Relaxed point defects in Cu3Al15TeS23 (P1)

Each is one defect in a periodic cell, named by the atoms that it adds and removes. Nearby atoms may have rearranged, and its site needn't be the most stable one. Unless it was free, the lattice is the bulk crystal's, which may come from another functional.

Cu in place of one S atom (Al30Cu7S45Te2, charge -1), relaxed in r2SCAN+rVV10:
84
Lattice="-5.2753 0.0019 10.441 -7.8166 7.8865 -5.1893 -7.8641 -7.9258 -5.2029" pbc="T T T"
Te -14.111 1.161 -8.791
Cu -12.284 1.174 -6.885
S -11.766 -3.956 -6.5
S -14.451 -1.34 -6.46
Al -10.515 0.295 -5.509
Al -10.406 -5.297 -5.153
Cu -7.858 -2.657 -5.17
Al -13.062 -2.591 -5.186
Al -13.23 2.451 -5.175
Al -10.437 5.127 -5.181
Al -15.828 -0.001 -5.115
Cu -7.871 2.691 -5.139
S -11.795 -1.174 -3.999
S -9.283 1.333 -3.92
S -11.875 3.921 -3.872
S -9.264 6.507 -3.871
S -9.255 -3.96 -3.831
S -16.977 -1.388 -3.811
S -6.501 -1.331 -3.835
S -6.457 3.984 -3.817
S -14.628 1.337 -3.683
Al -7.994 -0.07 -2.747
Al -7.903 5.224 -2.653
Al -18.345 -0.116 -2.596
Al -13.111 0.054 -2.593
Al -8.03 -5.201 -2.428
S -9.243 -1.378 -1.427
S -6.555 1.303 -1.438
S -11.771 1.365 -1.424
S -9.176 3.931 -1.369
S -9.274 -6.64 -1.265
S -11.793 -3.924 -1.325
S -14.391 -1.381 -1.317
S -3.943 -1.315 -1.311
S -16.99 1.266 -1.303
S -14.38 3.998 -1.284
S -6.674 -3.861 -1.192
Cu -10.659 -0.145 -0.106
Al -5.298 0.023 -0.059
Al -7.849 2.695 -0.125
Al -13.031 -2.68 0.039
Al -8.04 -2.547 0.016
Al -15.661 -0.019 0.002
Al -12.96 2.628 -0.033
Cu -10.47 5.248 0.035
Cu -10.519 -5.264 0.107
S -14.268 1.257 1.226
S -16.964 -1.362 1.325
S -6.567 -1.265 1.307
S -3.986 1.318 1.305
S -6.517 3.99 1.286
S -11.853 -6.61 1.449
S -14.423 -4.003 1.359
S -9.161 -3.887 1.398
S -11.911 -1.354 1.397
S -11.872 3.966 1.365
Te -9.042 1.119 1.453
Al -10.575 -2.68 2.61
Al -5.22 -2.548 2.634
Al -15.645 -2.607 2.709
Al -15.668 2.32 2.72
Al -10.644 2.645 2.685
Al -5.221 2.7 2.655
S -11.823 -4.001 3.903
S -14.441 -1.28 3.947
S -3.95 -1.235 3.884
S -14.505 3.893 3.871
S -11.772 6.491 3.872
S -9.231 -1.338 3.986
S -11.869 1.299 3.966
S -6.523 1.35 3.974
S -9.199 3.97 3.952
Al -10.432 -5.164 5.16
Al -7.905 2.646 5.249
Cu -13.162 7.708 5.203
Al -7.859 -2.611 5.275
Al -10.628 0.001 5.254
Al -5.139 0.015 5.284
Al -10.559 5.278 5.261
S -9.074 -3.987 6.556
S -6.561 -1.275 6.585
S -9.196 1.316 6.559
Al -7.853 0.056 7.922
S -6.56 1.363 9.153

Cu in place of one S atom (Al30Cu7S45Te2, charge -3), loosely relaxed in r2SCAN+rVV10:
84
Lattice="-5.2753 0.0019 10.441 -7.8166 7.8865 -5.1893 -7.8641 -7.9258 -5.2029" pbc="T T T"
Te -14.071 1.128 -8.759
Cu -12.147 0.931 -6.917
S -11.768 -3.923 -6.487
S -14.581 -1.381 -6.447
Al -10.666 -0.111 -5.509
Al -13.018 2.384 -5.375
Al -10.412 -5.269 -5.157
Al -12.96 -2.39 -5.236
Al -10.41 5.151 -5.177
Cu -7.858 7.762 -5.186
Cu -7.752 -2.75 -5.132
Al -15.833 0.007 -5.088
Cu -7.974 2.636 -5.137
S -9.361 1.177 -4.018
S -11.839 3.939 -3.899
S -9.266 6.538 -3.855
S -9.221 -3.987 -3.816
S -17.003 -1.374 -3.791
S -6.465 -1.323 -3.824
S -14.535 1.31 -3.753
S -6.516 3.963 -3.841
S -11.774 -1.419 -3.628
Al -8.014 -0.073 -2.783
Al -18.347 -0.102 -2.555
Al -13.125 0.021 -2.553
Al -7.954 5.197 -2.649
Al -7.994 -5.232 -2.419
S -6.569 1.312 -1.455
S -9.212 -1.371 -1.401
S -11.792 1.382 -1.42
S -9.227 3.874 -1.398
S -11.836 -3.957 -1.266
S -3.932 -1.285 -1.314
S -16.979 1.274 -1.274
S -14.352 4.033 -1.32
S -9.276 -6.628 -1.241
S -6.66 -3.872 -1.206
S -14.442 -1.342 -1.241
Cu -10.654 -0.118 -0.118
Al -5.298 0.048 -0.079
Al -7.826 2.739 -0.133
Al -8.003 -2.573 0.003
Al -12.988 2.622 -0.02
Cu -10.448 5.248 0.017
Cu -10.518 -5.266 0.137
Al -13.079 -2.669 0.057
Al -15.674 0.04 0.111
S -6.478 4.048 1.207
S -16.997 -1.388 1.307
S -6.545 -1.257 1.29
S -4.002 1.345 1.3
S -14.318 1.372 1.284
S -11.863 3.976 1.347
S -14.469 -3.981 1.372
S -9.141 -3.885 1.4
S -11.898 -1.351 1.376
Te -9.027 1.148 1.434
S -11.859 -6.604 1.471
Al -10.57 -2.678 2.593
Al -5.174 -2.541 2.599
Al -5.255 2.756 2.617
Al -10.656 2.642 2.668
Al -15.674 -2.534 2.765
Al -15.876 2.446 2.816
S -11.78 -4.042 3.872
S -9.24 -1.277 3.916
S -3.943 -1.211 3.885
S -14.484 3.964 3.858
S -9.223 3.965 3.941
S -11.791 6.503 3.886
S -14.274 -1.399 3.963
S -11.883 1.31 3.956
S -6.528 1.375 3.956
Al -10.413 -5.154 5.201
Al -7.866 -2.566 5.19
Al -10.639 0.01 5.231
Al -7.907 2.669 5.242
Al -5.133 0.05 5.272
Al -10.582 5.265 5.262
S -9.101 -3.844 6.488
S -6.576 -1.24 6.536
S -9.2 1.329 6.541
Al -7.854 0.075 7.906
S -6.572 1.37 9.16

Cu in place of one S atom (Al30Cu7S45Te2, charge -2, atomic moments summing to 0.4 μB), relaxed in r2SCAN+rVV10:
84
Lattice="-5.2753 0.0019 10.441 -7.8166 7.8865 -5.1893 -7.8641 -7.9258 -5.2029" pbc="T T T"
Te -14.083 1.15 -8.772
Cu -12.21 1.12 -6.91
S -11.779 -3.96 -6.478
S -14.478 -1.372 -6.439
Al -10.6 0.142 -5.528
Al -13.129 2.44 -5.272
Al -10.401 -5.293 -5.15
Cu -7.822 -2.702 -5.15
Al -13.07 -2.584 -5.155
Al -10.408 5.142 -5.174
Cu -7.86 7.736 -5.21
Al -15.809 0.008 -5.103
Cu -7.911 2.674 -5.132
S -9.32 1.263 -3.968
S -11.842 3.93 -3.884
S -9.252 6.528 -3.854
S -9.243 -3.978 -3.815
S -16.974 -1.377 -3.803
S -11.801 -1.307 -3.85
S -6.485 -1.332 -3.832
S -6.472 3.974 -3.823
S -14.579 1.339 -3.716
Al -8.008 -0.076 -2.771
Al -18.329 -0.105 -2.573
Al -13.122 0.034 -2.584
Al -7.907 5.216 -2.647
Al -8.004 -5.216 -2.422
S -6.562 1.3 -1.451
S -9.239 -1.373 -1.419
S -11.793 1.371 -1.425
S -9.192 3.909 -1.39
S -9.263 -6.641 -1.257
S -11.811 -3.938 -1.306
S -14.422 -1.355 -1.272
S -3.934 -1.305 -1.308
S -16.975 1.276 -1.282
S -14.367 4.019 -1.316
S -6.675 -3.853 -1.197
Cu -10.675 -0.139 -0.116
Al -5.3 0.028 -0.07
Al -7.858 2.689 -0.14
Al -13.059 -2.678 0.04
Al -8.033 -2.555 0.009
Al -12.978 2.631 -0.029
Cu -10.449 5.255 0.024
Cu -10.513 -5.267 0.114
Al -15.666 0.017 0.072
S -16.972 -1.382 1.336
S -6.556 -1.263 1.301
S -14.302 1.338 1.262
S -3.993 1.325 1.302
S -11.862 3.977 1.349
S -6.539 3.969 1.285
S -14.439 -4.011 1.36
S -9.158 -3.882 1.4
S -11.925 -1.355 1.387
Te -9.052 1.121 1.444
S -11.846 -6.609 1.46
Al -10.582 -2.675 2.599
Al -5.189 -2.547 2.612
Al -15.654 -2.613 2.731
Al -10.657 2.646 2.677
Al -5.233 2.7 2.655
Al -15.776 2.439 2.763
S -11.805 -4.016 3.889
S -9.24 -1.297 3.934
S -3.94 -1.222 3.88
S -14.466 3.957 3.863
S -9.211 3.965 3.946
S -11.767 6.499 3.877
S -14.391 -1.352 3.96
S -11.879 1.306 3.963
S -6.529 1.344 3.972
Al -10.419 -5.148 5.181
Al -7.859 -2.572 5.208
Al -10.638 0.002 5.24
Al -7.913 2.647 5.242
Al -5.125 0.025 5.283
Al -10.561 5.276 5.267
S -9.088 -3.88 6.496
S -9.202 1.317 6.55
S -6.563 -1.258 6.557
Al -7.854 0.057 7.911
S -6.565 1.359 9.151

Cu in place of one Te atom (Al30Cu7S46Te, charge +1), loosely relaxed in r2SCAN+rVV10:
84
Lattice="-5.2753 0.0019 10.441 -7.8166 7.8865 -5.1893 -7.8641 -7.9258 -5.2029" pbc="T T T"
Cu -13.771 0.673 -8.534
S -14.396 -1.186 -6.615
S -11.778 -3.902 -6.488
S -11.783 1.339 -6.498
Al -10.399 -5.292 -5.175
Al -13.105 -2.544 -5.232
Al -15.831 0.035 -5.202
Al -13.102 2.669 -5.157
Al -10.406 5.283 -5.161
Al -10.368 0.007 -5.142
Cu -7.861 2.646 -5.105
S -9.072 -4.1 -3.87
S -11.811 -1.284 -3.871
S -6.486 -1.338 -3.859
S -14.422 1.327 -3.877
S -16.935 -1.31 -3.829
S -9.233 1.326 -3.787
S -11.767 3.946 -3.833
S -6.466 4.02 -3.831
S -9.24 6.643 -3.824
Al -7.735 -5.5 -2.723
Al -7.902 -0.089 -2.664
Al -7.898 5.27 -2.677
Al -18.326 -0.022 -2.644
Al -13.09 0.066 -2.512
S -9.175 -6.623 -1.412
S -6.551 -3.993 -1.357
S -9.197 -1.436 -1.433
S -6.521 1.331 -1.414
S -9.164 4.012 -1.367
S -11.807 -3.878 -1.348
S -3.949 -1.281 -1.311
S -11.799 1.345 -1.278
S -14.406 3.951 -1.252
S -14.43 -1.299 -1.243
S -17.046 1.345 -1.248
Al -8.002 -2.694 -0.07
Cu -10.612 -0.227 -0.061
Al -7.867 2.72 -0.135
Cu -10.481 -5.281 -0.021
Al -5.306 0.034 -0.023
Al -15.723 0.064 0.041
Al -13.038 -2.665 0.057
Al -13.002 2.645 0.081
Cu -10.473 5.3 0.053
S -6.575 -1.37 1.244
S -11.838 -6.573 1.349
S -9.112 -4.001 1.347
S -4.002 1.362 1.308
S -6.56 4.059 1.251
S -14.52 -3.901 1.358
S -17.132 -1.179 1.385
S -14.405 1.327 1.398
S -11.87 4.016 1.402
S -11.873 -1.43 1.454
Te -9.023 1.127 1.452
Al -10.548 -2.834 2.618
Al -5.25 2.762 2.635
Al -5.257 -2.57 2.667
Al -15.731 -2.518 2.716
Al -15.671 2.718 2.717
Al -10.633 2.662 2.683
S -9.258 -1.386 3.931
S -14.419 -1.259 3.944
S -3.979 -1.234 3.868
S -11.883 1.316 3.946
S -9.221 4.037 3.943
S -11.757 6.643 3.901
S -11.82 -4.129 3.958
S -6.548 1.405 3.961
S -14.411 4.028 3.958
Cu -13.083 -2.68 5.236
Al -10.638 -0.013 5.203
Al -7.941 2.688 5.237
Al -10.594 5.327 5.241
Al -7.941 -2.639 5.252
Al -5.183 0.027 5.25
Al -10.673 -5.411 5.391
S -6.611 -1.293 6.542
S -9.239 1.333 6.512
S -9.238 -3.961 6.589
Al -7.89 0.073 7.852
S -6.59 1.397 9.066
Cu -5.429 -0.134 10.321

Cu in place of one Te atom (Al30Cu7S46Te, charge -1), loosely relaxed in r2SCAN+rVV10:
84
Lattice="-5.2753 0.0019 10.441 -7.8166 7.8865 -5.1893 -7.8641 -7.9258 -5.2029" pbc="T T T"
S -11.812 1.316 -6.555
S -14.443 -1.337 -6.492
S -11.802 -3.968 -6.431
Al -13.137 -2.611 -5.159
Al -15.87 -0.035 -5.194
Al -10.443 -0.036 -5.158
Al -13.135 2.63 -5.223
Al -10.373 5.283 -5.16
Al -10.393 -5.298 -5.125
Cu -7.907 2.626 -5.133
Cu -7.621 -7.574 -4.804
S -6.493 -1.348 -3.868
S -14.414 1.282 -3.929
S -11.787 3.928 -3.891
S -9.175 6.625 -3.865
S -9.085 -4.148 -3.798
S -17.004 -1.382 -3.833
S -11.871 -1.297 -3.828
S -9.274 1.293 -3.827
S -6.518 3.966 -3.846
Al -7.765 -5.84 -2.919
Al -7.925 -0.1 -2.701
Al -7.91 5.246 -2.658
Al -18.301 -0.001 -2.646
Al -13.216 0.023 -2.443
S -16.807 1.454 -1.686
S -6.586 -4.115 -1.461
S -9.204 -1.434 -1.457
S -9.225 -6.664 -1.358
S -6.543 1.314 -1.427
S -9.199 3.945 -1.393
S -11.891 -3.862 -1.313
S -3.922 -1.269 -1.311
S -11.856 1.351 -1.311
S -14.398 3.995 -1.268
S -14.58 -1.196 -1.114
Al -7.963 -2.763 -0.196
Cu -10.659 -0.227 -0.11
Al -7.889 2.695 -0.139
Cu -10.496 -5.259 -0.036
Al -13.166 -2.584 0.032
Al -5.302 0.031 -0.038
Cu -10.507 5.249 0.022
Al -13.057 2.619 0.078
Al -16.258 0.401 0.244
S -6.571 -1.411 1.174
S -11.844 -6.569 1.345
S -9.114 -3.949 1.285
S -4.023 1.336 1.334
S -6.607 3.999 1.301
S -14.503 -3.962 1.378
S -11.907 -1.412 1.428
Te -9.06 1.1 1.425
S -14.487 1.356 1.383
S -11.896 3.98 1.401
S -17.172 -1.36 1.468
Cu -18.57 0.918 1.575
Al -10.543 -2.788 2.564
Al -5.245 -2.581 2.615
Al -15.745 2.752 2.649
Al -15.748 -2.611 2.739
Al -10.653 2.632 2.684
Al -5.271 2.734 2.661
S -3.983 -1.25 3.84
S -11.719 -4.105 3.946
S -9.235 -1.329 3.9
S -14.443 4.005 3.933
S -14.462 -1.338 3.986
S -11.891 1.283 3.955
S -6.576 1.376 3.963
S -9.267 4.011 3.954
S -11.716 6.845 4.084
Al -10.284 -5.376 5.148
Al -7.868 -2.529 5.23
Al -10.622 -0.024 5.216
Al -5.151 0.042 5.234
Al -7.955 2.684 5.249
Cu -13.081 -2.778 5.265
Al -10.634 5.315 5.273
S -9.178 -3.782 6.525
S -9.208 1.308 6.544
S -6.538 -1.248 6.559
Al -7.816 0.093 7.91
S -6.545 1.371 9.186

Cu in place of one Te atom (Al30Cu7S46Te, charge -3), loosely relaxed in r2SCAN+rVV10:
84
Lattice="-5.2753 0.0019 10.441 -7.8166 7.8865 -5.1893 -7.8641 -7.9258 -5.2029" pbc="T T T"
S -14.467 -1.306 -6.523
S -11.81 1.315 -6.547
S -11.803 -3.944 -6.448
Al -13.154 -2.615 -5.201
Al -15.871 -0.029 -5.191
Al -13.135 2.634 -5.227
Al -10.399 5.319 -5.208
Al -10.497 -5.309 -5.058
Al -10.443 -0.04 -5.146
Cu -7.905 2.61 -5.115
Cu -7.697 -7.521 -4.82
S -6.471 -1.303 -3.889
S -14.399 1.278 -3.925
S -11.796 3.95 -3.925
S -9.203 6.625 -3.879
S -9.104 -4.129 -3.809
S -16.98 -1.372 -3.806
S -11.884 -1.3 -3.845
S -9.279 1.284 -3.809
S -6.559 3.982 -3.816
Al -7.798 -5.818 -2.933
Al -7.899 -0.089 -2.687
Al -18.292 0.003 -2.625
Al -7.957 5.252 -2.643
Al -13.22 -0.011 -2.428
S -16.788 1.455 -1.672
S -6.597 -4.12 -1.464
S -9.224 -6.662 -1.353
S -9.188 -1.415 -1.44
S -6.531 1.323 -1.433
S -9.206 3.89 -1.409
S -11.861 -3.927 -1.319
S -3.913 -1.202 -1.347
S -11.86 1.336 -1.307
S -14.389 4.037 -1.276
S -14.566 -1.221 -1.098
Al -7.948 -2.749 -0.183
Cu -10.629 -0.208 -0.064
Al -7.847 2.721 -0.128
Cu -10.486 -5.272 -0.011
Al -13.175 -2.703 0.023
Al -5.253 0.096 -0.011
Al -13.076 2.618 0.052
Cu -10.418 5.154 0.093
Al -16.279 0.386 0.259
S -6.532 -1.41 1.143
S -6.63 4.055 1.237
S -11.836 -6.629 1.332
S -9.101 -3.942 1.296
S -14.491 -3.975 1.416
S -11.909 -1.441 1.397
S -14.502 1.358 1.375
S -4.17 1.459 1.39
S -11.931 3.963 1.387
S -17.17 -1.367 1.479
Cu -18.638 0.926 1.537
Te -9.047 1.153 1.474
Al -10.552 -2.781 2.565
Al -5.209 -2.535 2.627
Al -15.756 2.753 2.644
Al -15.712 -2.635 2.729
Al -10.686 2.677 2.726
Al -5.728 2.817 3.061
S -11.717 -4.119 3.94
S -3.798 -1.382 3.856
S -9.261 -1.347 3.911
S -6.507 0.758 3.893
S -9.417 4.106 3.936
S -14.461 -1.321 3.991
S -11.908 1.272 3.952
S -14.456 3.982 3.952
S -11.731 6.923 4.134
Al -7.622 2.812 4.793
Al -10.269 -5.357 5.151
Al -7.831 -2.47 5.242
Al -5.047 -0.152 5.24
Al -10.555 0.059 5.236
Cu -13.067 -2.769 5.267
Al -10.692 5.331 5.293
S -9.053 1.4 6.355
S -9.158 -3.773 6.509
S -6.496 -1.325 6.672
Al -7.811 0.177 7.82
S -6.608 1.416 9.216

Cu in place of one Te atom (Al30Cu7S46Te, charge -2, atomic moments summing to 0.4 μB), loosely relaxed in r2SCAN+rVV10:
84
Lattice="-5.2753 0.0019 10.441 -7.8166 7.8865 -5.1893 -7.8641 -7.9258 -5.2029" pbc="T T T"
Cu -15.428 0.279 -9.943
Cu -13.453 1.142 -8.719
S -11.756 -3.993 -6.468
S -14.441 -1.345 -6.501
S -11.866 1.352 -6.516
Al -13.092 -2.619 -5.212
Al -15.87 -0.038 -5.193
Al -10.452 -0.037 -5.211
Al -13.191 2.638 -5.157
Cu -7.93 2.625 -5.156
Al -10.377 -5.306 -5.14
Al -10.382 5.252 -5.147
S -11.818 -1.315 -3.883
S -6.48 -1.338 -3.876
S -14.447 1.253 -3.88
S -9.277 1.266 -3.853
S -11.8 3.925 -3.863
S -6.534 3.934 -3.853
S -9.1 -4.105 -3.829
S -17.017 -1.36 -3.816
S -9.195 6.59 -3.85
Al -7.793 -5.789 -2.98
Al -7.913 -0.096 -2.71
Al -7.905 5.229 -2.659
Al -18.3 0.004 -2.578
Al -13.184 -0.056 -2.466
S -16.933 1.48 -1.513
S -9.195 -6.645 -1.358
S -6.595 -4.082 -1.4
S -9.172 -1.428 -1.448
S -6.517 1.301 -1.429
S -9.183 3.938 -1.369
S -11.78 -3.94 -1.329
S -14.478 -1.369 -1.27
S -3.909 -1.279 -1.313
S -11.883 1.346 -1.334
S -14.404 3.992 -1.279
Cu -10.628 -0.183 -0.153
Al -7.942 -2.741 -0.149
Al -13.083 -2.614 -0.068
Al -7.852 2.691 -0.14
Cu -10.442 -5.299 0.009
Al -5.274 0.021 -0.038
Cu -10.502 5.238 0.049
Al -13.118 2.563 0.071
Al -16.656 0.599 0.539
S -6.553 -1.38 1.208
S -14.401 -4 1.333
S -9.096 -3.937 1.322
S -11.885 -1.389 1.35
S -3.984 1.315 1.32
S -6.54 3.976 1.269
S -11.826 -6.578 1.371
S -17.08 -1.494 1.426
Te -9.039 1.103 1.421
S -14.593 1.319 1.352
S -11.917 3.93 1.369
Al -10.538 -2.729 2.529
Al -5.232 -2.572 2.638
Al -15.81 2.746 2.62
Al -5.215 2.719 2.649
Al -15.66 -2.666 2.696
Al -10.655 2.619 2.671
S -11.803 -3.99 3.858
S -14.445 -1.301 3.924
S -9.217 -1.317 3.896
S -3.959 -1.251 3.858
S -6.539 1.372 3.947
S -14.487 3.975 3.92
S -9.261 3.975 3.943
S -11.886 1.273 3.951
S -11.724 6.784 4.088
Cu -13.118 -2.71 5.239
Al -7.848 -2.527 5.224
Al -10.6 -0.015 5.212
Al -5.122 0.053 5.242
Al -7.91 2.685 5.236
Al -10.536 -5.192 5.254
Al -10.616 5.28 5.28
S -9.193 -3.714 6.523
S -6.523 -1.235 6.547
S -9.176 1.308 6.532
Al -7.801 0.088 7.912
S -6.525 1.346 9.199

Cu in place of one Te atom (Al30Cu7S46Te, charge -4, atomic moments summing to 0.4 μB), loosely relaxed in r2SCAN+rVV10:
84
Lattice="-5.2753 0.0019 10.441 -7.8166 7.8865 -5.1893 -7.8641 -7.9258 -5.2029" pbc="T T T"
Cu -13.49 1.165 -8.733
S -11.752 -3.974 -6.482
S -14.461 -1.321 -6.528
S -11.859 1.342 -6.516
Al -13.109 -2.631 -5.251
Al -15.869 -0.043 -5.181
Al -10.448 -0.04 -5.195
Al -13.186 2.639 -5.172
Al -10.401 5.291 -5.208
Al -10.47 -5.334 -5.075
Cu -7.916 2.597 -5.144
Cu -7.684 -7.554 -4.777
S -11.832 -1.325 -3.898
S -6.457 -1.297 -3.892
S -14.424 1.246 -3.883
S -11.802 3.944 -3.908
S -9.211 6.593 -3.882
S -9.126 -4.094 -3.833
S -16.994 -1.37 -3.786
S -9.281 1.269 -3.835
S -6.569 3.947 -3.824
Al -7.833 -5.776 -2.958
Al -7.898 -0.093 -2.703
Al -18.294 -0.008 -2.557
Al -7.949 5.237 -2.65
Al -13.173 -0.076 -2.452
S -16.915 1.473 -1.504
S -6.615 -4.091 -1.409
S -9.169 -1.414 -1.44
S -3.901 -1.219 -1.362
S -6.522 1.308 -1.443
S -9.196 3.886 -1.397
S -9.21 -6.651 -1.33
S -11.772 -3.997 -1.333
S -11.868 1.351 -1.347
S -14.389 4.031 -1.291
S -14.453 -1.375 -1.249
Al -13.107 -2.73 -0.057
Al -7.937 -2.726 -0.141
Cu -10.604 -0.157 -0.116
Al -7.82 2.715 -0.136
Al -5.222 0.091 -0.026
Al -13.122 2.567 0.043
Cu -10.458 -5.313 0.053
Cu -10.423 5.145 0.107
Al -16.665 0.594 0.572
S -6.513 -1.379 1.16
S -6.574 4.039 1.205
S -9.095 -3.926 1.326
S -11.89 -1.401 1.317
S -11.829 -6.645 1.379
S -14.377 -4.032 1.397
S -17.06 -1.515 1.433
S -14.569 1.321 1.353
S -4.126 1.431 1.366
S -11.947 3.918 1.365
Te -9.026 1.151 1.464
Al -10.55 -2.709 2.522
Al -5.2 -2.534 2.632
Al -15.807 2.743 2.611
Al -15.62 -2.696 2.694
Al -10.684 2.657 2.708
Al -5.709 2.853 3.076
S -11.804 -3.99 3.839
S -3.797 -1.382 3.87
S -14.443 -1.289 3.937
S -9.238 -1.324 3.906
S -6.481 0.794 3.9
S -11.897 1.254 3.943
S -14.487 3.953 3.928
S -9.411 4.071 3.926
S -11.752 6.859 4.148
Al -7.586 2.837 4.798
Al -10.523 -5.188 5.229
Al -7.816 -2.476 5.234
Al -10.532 0.064 5.237
Cu -13.1 -2.702 5.254
Al -5.031 -0.134 5.251
Al -10.671 5.299 5.305
S -9.03 1.404 6.358
S -9.166 -3.719 6.504
S -6.481 -1.32 6.659
Al -7.79 0.17 7.821
S -6.57 1.389 9.215

Cu in place of one Al atom (Al29Cu7S46Te2, charge -2), relaxed in r2SCAN+rVV10:
84
Lattice="-5.2753 0.0019 10.441 -7.8166 7.8865 -5.1893 -7.8641 -7.9258 -5.2029" pbc="T T T"
Te -14.23 1.086 -8.961
S -11.83 -3.977 -6.491
S -14.424 -1.356 -6.466
S -11.721 1.329 -6.425
Al -10.465 -5.213 -5.218
Al -13.036 -2.657 -5.199
Cu -7.865 -2.578 -5.175
Al -10.273 -0.051 -5.152
Al -15.823 -0.033 -5.205
Al -13.114 2.623 -5.192
Al -10.384 5.237 -5.173
Cu -7.869 2.64 -5.108
S -9.254 -3.936 -3.861
S -11.801 -1.285 -3.863
S -14.43 1.301 -3.899
S -11.798 3.938 -3.861
S -6.465 4.007 -3.87
S -16.958 -1.354 -3.83
S -6.429 -1.328 -3.82
S -9.202 1.319 -3.751
S -9.24 6.555 -3.832
Al -7.857 -0.075 -2.653
Al -7.862 5.228 -2.655
Al -8.039 -5.271 -2.571
Al -18.362 -0.098 -2.625
Al -13.1 0.019 -2.538
S -9.153 -1.413 -1.411
S -16.97 1.315 -1.392
S -6.484 1.322 -1.373
S -11.829 1.373 -1.35
S -9.148 3.937 -1.367
S -9.271 -6.619 -1.284
S -11.807 -3.898 -1.336
S -6.603 -3.935 -1.286
S -14.429 -1.328 -1.282
S -3.943 -1.302 -1.298
S -14.405 3.974 -1.27
Cu -10.627 -0.175 -0.135
Al -7.823 2.719 -0.093
Al -7.974 -2.619 0.006
Al -15.8 -0.044 0.022
Al -5.243 0.048 0.008
Cu -10.543 -5.247 0.072
Al -13.119 -2.744 0.072
Al -13.043 2.594 0.059
Cu -10.447 5.225 0.056
S -14.457 -3.997 1.342
S -11.913 -1.368 1.338
S -17.025 -1.329 1.309
S -6.534 -1.319 1.303
S -14.458 1.301 1.336
S -6.543 4.006 1.337
S -11.867 -6.596 1.415
S -9.136 -3.918 1.378
Te -9.054 1.121 1.429
S -3.94 1.323 1.355
S -11.885 3.947 1.371
Al -10.588 -2.682 2.55
Cu -15.727 -2.611 2.705
Al -5.218 -2.571 2.676
Al -10.635 2.65 2.708
Al -15.7 2.656 2.695
Al -5.218 2.699 2.664
S -11.797 6.481 3.79
S -11.84 -3.954 3.87
S -9.245 -1.325 3.925
S -3.954 -1.263 3.915
S -14.411 -1.248 3.921
S -11.902 1.289 3.932
S -6.546 1.331 3.932
S -14.425 3.991 3.909
S -9.219 3.987 3.928
Al -10.514 -5.213 5.085
Al -7.906 -2.58 5.23
Al -10.635 0.015 5.219
Al -7.87 2.711 5.241
Al -5.172 0.039 5.262
Al -10.536 5.364 5.253
S -9.186 -3.927 6.515
S -9.219 1.337 6.491
S -6.614 -1.261 6.552
Al -7.905 0.105 7.878
S -6.627 1.391 9.104
Cu -5.405 -0.151 10.292

Cu in place of one Al atom (Al29Cu7S46Te2, charge -1, atomic moments summing to 0.8 μB), relaxed in r2SCAN+rVV10:
84
Lattice="-5.2753 0.0019 10.441 -7.8166 7.8865 -5.1893 -7.8641 -7.9258 -5.2029" pbc="T T T"
Te -14.245 1.078 -8.991
S -11.81 -3.962 -6.471
S -14.424 -1.354 -6.475
S -11.743 1.328 -6.451
Al -10.47 -5.246 -5.205
Al -13.054 -2.651 -5.191
Cu -7.89 -2.598 -5.21
Al -15.821 -0.036 -5.204
Al -13.116 2.624 -5.182
Al -10.395 5.235 -5.178
Al -10.324 -0.013 -5.121
Cu -7.862 2.646 -5.106
S -9.25 -3.956 -3.859
S -11.802 -1.294 -3.851
S -6.491 -1.316 -3.872
S -14.435 1.303 -3.896
S -11.794 3.931 -3.859
S -6.457 4.002 -3.853
S -16.951 -1.362 -3.831
S -9.245 6.555 -3.84
S -9.214 1.34 -3.75
Al -7.871 5.226 -2.655
Al -18.349 -0.103 -2.631
Al -7.881 -0.056 -2.64
Al -8.028 -5.279 -2.544
Al -13.103 0.029 -2.534
S -9.16 -1.417 -1.41
S -16.956 1.309 -1.393
S -6.482 1.322 -1.381
S -9.154 3.935 -1.367
S -9.275 -6.626 -1.285
S -11.805 -3.904 -1.337
S -6.597 -3.934 -1.293
S -14.429 -1.33 -1.283
S -3.951 -1.298 -1.312
S -11.826 1.373 -1.343
S -14.405 3.975 -1.267
Cu -10.627 -0.18 -0.131
Al -7.831 2.714 -0.097
Al -7.969 -2.618 0.008
Al -15.768 -0.027 0.024
Al -5.253 0.039 0.007
Cu -10.448 5.231 0.049
Cu -10.545 -5.254 0.074
Al -13.109 -2.738 0.062
Al -13.033 2.609 0.061
S -14.461 -4.002 1.33
S -11.919 -1.364 1.348
S -6.542 -1.317 1.31
S -14.443 1.309 1.345
S -6.547 3.999 1.334
S -11.865 -6.604 1.421
S -9.131 -3.926 1.372
S -17 -1.303 1.355
Te -9.058 1.121 1.436
S -3.945 1.312 1.356
S -11.885 3.97 1.373
Al -10.574 -2.681 2.536
Cu -15.683 -2.587 2.718
Al -5.218 -2.574 2.674
Al -15.698 2.666 2.691
Al -10.637 2.664 2.698
Al -5.222 2.696 2.664
S -11.762 6.483 3.829
S -11.833 -3.97 3.851
S -9.244 -1.33 3.92
S -3.953 -1.261 3.906
S -14.418 -1.21 3.942
S -11.897 1.303 3.929
S -6.545 1.326 3.932
S -14.426 3.992 3.912
S -9.209 3.984 3.936
Al -10.493 -5.218 5.077
Al -7.902 -2.581 5.231
Al -10.625 0.025 5.2
Al -7.878 2.684 5.236
Al -5.167 0.032 5.262
Al -10.51 5.34 5.28
S -9.196 -3.926 6.513
S -9.235 1.336 6.503
S -6.599 -1.276 6.553
Al -7.902 0.09 7.861
S -6.632 1.388 9.09
Cu -5.419 -0.161 10.265
